Relaxed structures from a DFT study of one Cu atom on free-standing monolayer 1T-ZrS2 with one S vacancy in the upper face

They can include metastable forms and reference structures, such as a clean host or a free molecule. Learned potentials proposed many of the starting structures, and made any amorphous part.

A slab (CuS31Zr16, net moment 1 μB), relaxed in r2SCAN+rVV10:
48
Lattice="14.7135 0 0 -7.3568 12.7423 0 0 0 17" pbc="T T F"
S 3.846 2.215 6.771
S 10.866 2.216 6.767
S 7.363 8.331 6.766
S -0.002 2.058 6.904
S -1.866 5.322 6.923
S 1.866 5.324 6.931
S 5.545 5.289 6.948
S -3.691 8.483 6.923
S 0.001 8.504 6.919
S 3.678 8.486 6.917
S -5.584 11.696 6.927
S -1.828 11.695 6.936
S 1.827 11.689 6.93
S 5.57 11.695 6.923
S 7.358 2.156 6.965
S 9.174 5.293 6.966
Zr 2.107 1.227 8.048
Zr 12.602 1.217 8.041
Zr 7.343 10.325 8.066
Zr 0.004 4.261 8.321
Zr -3.649 10.62 8.332
Zr 3.654 10.614 8.34
Zr 5.592 1.061 8.433
Zr 9.118 1.056 8.431
Zr 3.72 4.332 8.417
Zr 11.008 4.324 8.422
Zr -1.828 7.442 8.365
Zr 1.836 7.438 8.376
Zr 5.463 7.37 8.382
Zr 9.241 7.372 8.391
Zr 0.001 10.6 8.363
Zr 7.355 4.249 8.464
S 3.576 0.05 9.713
S 11.132 0.052 9.714
S 1.826 3.083 9.715
S 12.881 3.082 9.703
S -0.005 6.329 9.81
S -1.868 9.564 9.819
S 1.856 9.567 9.815
S -5.556 9.669 9.812
S 5.542 9.667 9.834
S 5.493 3.18 9.862
S 9.215 3.178 9.864
S 3.659 6.38 9.896
S 11.031 6.375 9.895
S -0.004 12.726 9.9
S 7.352 6.293 9.982
Cu 7.353 8.458 10.234

A slab (CuS31Zr16, net moment 1 μB), relaxed in r2SCAN+rVV10:
48
Lattice="14.7135 0 0 -7.3568 12.7423 0 0 0 17" pbc="T T F"
Cu 5.452 9.502 6.73
S 10.879 2.2 7.09
S 7.364 8.368 7.093
S 3.839 2.217 7.15
S -1.849 5.317 7.249
S 3.608 8.444 7.21
S 5.593 11.676 7.232
S 0.008 2.038 7.287
S 7.35 2.15 7.314
S 1.859 5.316 7.292
S 5.536 5.32 7.306
S 9.158 5.305 7.298
S -3.693 8.5 7.294
S 0.002 8.497 7.274
S -1.837 11.698 7.309
S 1.834 11.679 7.279
S -5.587 11.713 7.35
Zr 12.599 1.221 8.398
Zr 2.117 1.244 8.464
Zr 7.407 10.315 8.556
Zr -0.005 4.248 8.685
Zr 10.998 4.32 8.73
Zr -1.84 7.432 8.695
Zr 1.805 7.417 8.744
Zr -3.657 10.619 8.747
Zr -0.011 10.609 8.713
Zr 5.594 1.066 8.795
Zr 9.114 1.061 8.76
Zr 3.72 4.337 8.785
Zr 7.353 4.254 8.809
Zr 5.481 7.361 8.817
Zr 9.247 7.363 8.768
Zr 3.638 10.625 8.753
S 12.857 3.082 10.047
S 3.605 0.055 10.113
S 11.136 0.054 10.074
S 1.823 3.106 10.108
S 5.572 9.623 10.139
S 9.164 9.566 10.147
S 5.511 3.193 10.223
S 9.216 3.183 10.204
S -0.012 6.336 10.164
S -3.675 6.369 10.236
S 7.361 6.381 10.224
S -1.848 9.552 10.186
S 1.847 9.561 10.175
S 3.64 6.393 10.27
S 0.014 12.732 10.251

A slab (CuS31Zr16, net moment 1 μB), relaxed in r2SCAN+rVV10:
48
Lattice="14.7135 0 0 -7.3568 12.7423 0 0 0 17" pbc="T T F"
S -0.003 2.159 6.942
S -5.491 11.665 6.942
S 5.485 11.664 6.942
S 3.793 2.192 7.013
S 10.915 2.193 7.013
S 7.354 8.361 7.013
S -1.879 5.312 7.101
S 1.873 5.313 7.101
S -3.697 8.463 7.101
S -0.002 8.497 7.083
S 3.692 8.463 7.101
S -1.821 11.712 7.101
S 1.816 11.712 7.101
S 7.354 2.147 7.183
S 5.534 5.299 7.183
S 9.174 5.3 7.184
Zr 1.929 1.117 8.228
Zr 12.779 1.117 8.227
Zr 7.355 10.512 8.228
Zr -0.001 4.255 8.473
Zr -1.836 7.437 8.537
Zr 1.832 7.438 8.538
Zr -3.675 10.616 8.472
Zr -0.001 10.613 8.54
Zr 3.673 10.618 8.473
Zr 5.532 1.054 8.599
Zr 9.175 1.054 8.599
Zr 3.68 4.269 8.599
Zr 11.032 4.268 8.6
Zr 5.499 7.422 8.599
Zr 9.208 7.42 8.6
Zr 7.355 4.246 8.684
S 3.543 0.02 9.889
S 11.166 0.02 9.889
Cu 14.708 0.002 9.919
S 1.786 3.062 9.889
S 12.922 3.062 9.889
S 5.598 9.664 9.889
S 9.111 9.664 9.888
S -0.002 6.335 9.958
S -3.661 6.384 10.045
S 3.657 6.383 10.044
S -1.875 9.577 9.959
S 1.87 9.577 9.959
S -0.002 12.722 10.045
S 5.486 3.17 10.057
S 9.222 3.17 10.058
S 7.354 6.406 10.057

A slab (CuS31Zr16, net moment 1 μB), relaxed in r2SCAN+rVV10:
48
Lattice="14.7135 0 0 -7.3568 12.7423 0 0 0 17" pbc="T T F"
Cu 14.711 0 6.833
S 3.855 2.22 7.016
S 10.859 2.223 7.01
S 7.359 8.292 7.015
S -0.001 2.163 7.077
S -5.487 11.661 7.07
S 5.483 11.66 7.073
S 7.358 2.151 7.231
S -1.848 5.316 7.193
S 1.848 5.318 7.195
S 5.545 5.29 7.209
S 9.17 5.289 7.224
S -3.679 8.478 7.204
S 0.001 8.492 7.185
S 3.674 8.479 7.2
S -1.828 11.689 7.202
S 1.829 11.685 7.196
Zr 12.574 1.241 8.305
Zr 2.134 1.25 8.314
Zr 7.345 10.266 8.318
Zr -1.84 7.432 8.615
Zr 1.843 7.429 8.625
Zr -3.631 10.59 8.648
Zr -0.001 10.617 8.613
Zr 5.596 1.064 8.685
Zr 9.112 1.059 8.689
Zr 7.352 4.249 8.744
Zr 0.003 4.31 8.656
Zr 3.719 4.328 8.681
Zr 10.995 4.325 8.686
Zr 5.47 7.354 8.677
Zr 9.234 7.36 8.679
Zr 3.628 10.585 8.653
S 3.572 0.05 9.969
S 11.138 0.052 9.968
S 1.823 3.072 9.99
S 12.882 3.072 9.975
S 5.606 9.627 9.988
S 9.102 9.625 9.974
S 5.497 3.179 10.137
S 9.21 3.179 10.141
S -0.004 6.358 10.093
S 7.354 6.394 10.129
S -1.863 9.573 10.101
S 1.852 9.572 10.096
S -3.67 6.387 10.167
S 3.653 6.392 10.166
S -0.005 12.733 10.167

A slab (CuS31Zr16, net moment 1 μB), relaxed in r2SCAN+rVV10:
48
Lattice="14.7135 0 0 -7.3568 12.7423 0 0 0 17" pbc="T T F"
S 5.437 11.637 6.872
S 0.048 2.113 7.025
S 10.869 2.18 7.017
S 7.32 8.326 7.017
S -5.505 11.732 7.023
S 3.779 2.184 7.108
S -1.867 5.29 7.114
S 3.669 8.441 7.105
S -3.71 8.483 7.115
S -0.01 8.491 7.107
S 1.786 11.703 7.103
S 7.324 2.146 7.221
S 1.873 5.292 7.154
S 5.518 5.273 7.22
S 9.153 5.286 7.192
S -1.84 11.722 7.153
Zr 12.792 1.116 8.167
Zr 7.36 10.523 8.167
Zr 2.013 1.165 8.356
Zr 3.642 10.599 8.442
Zr -0.009 4.256 8.547
Zr -1.844 7.432 8.519
Zr -3.677 10.609 8.545
Zr 9.207 1.06 8.602
Zr 11.014 4.264 8.604
Zr 1.825 7.43 8.567
Zr 5.519 7.448 8.602
Zr 9.197 7.41 8.603
Zr -0.011 10.611 8.565
Zr 5.587 1.05 8.68
Zr 7.346 4.244 8.723
Zr 3.701 4.318 8.681
S 11.138 0.005 9.945
S 12.902 3.035 9.873
S 5.571 9.646 9.947
S 9.078 9.66 9.872
S 3.569 0.012 9.972
S 1.793 3.088 9.974
S -0.019 6.349 9.991
S -3.664 6.382 10.03
S -1.87 9.555 9.991
S 1.874 9.58 9.973
Cu 5.93 11.921 9.972
S 5.508 3.182 10.128
S 9.243 3.165 10.081
S 3.652 6.415 10.08
S 7.361 6.425 10.08
S 0.022 12.7 10.079
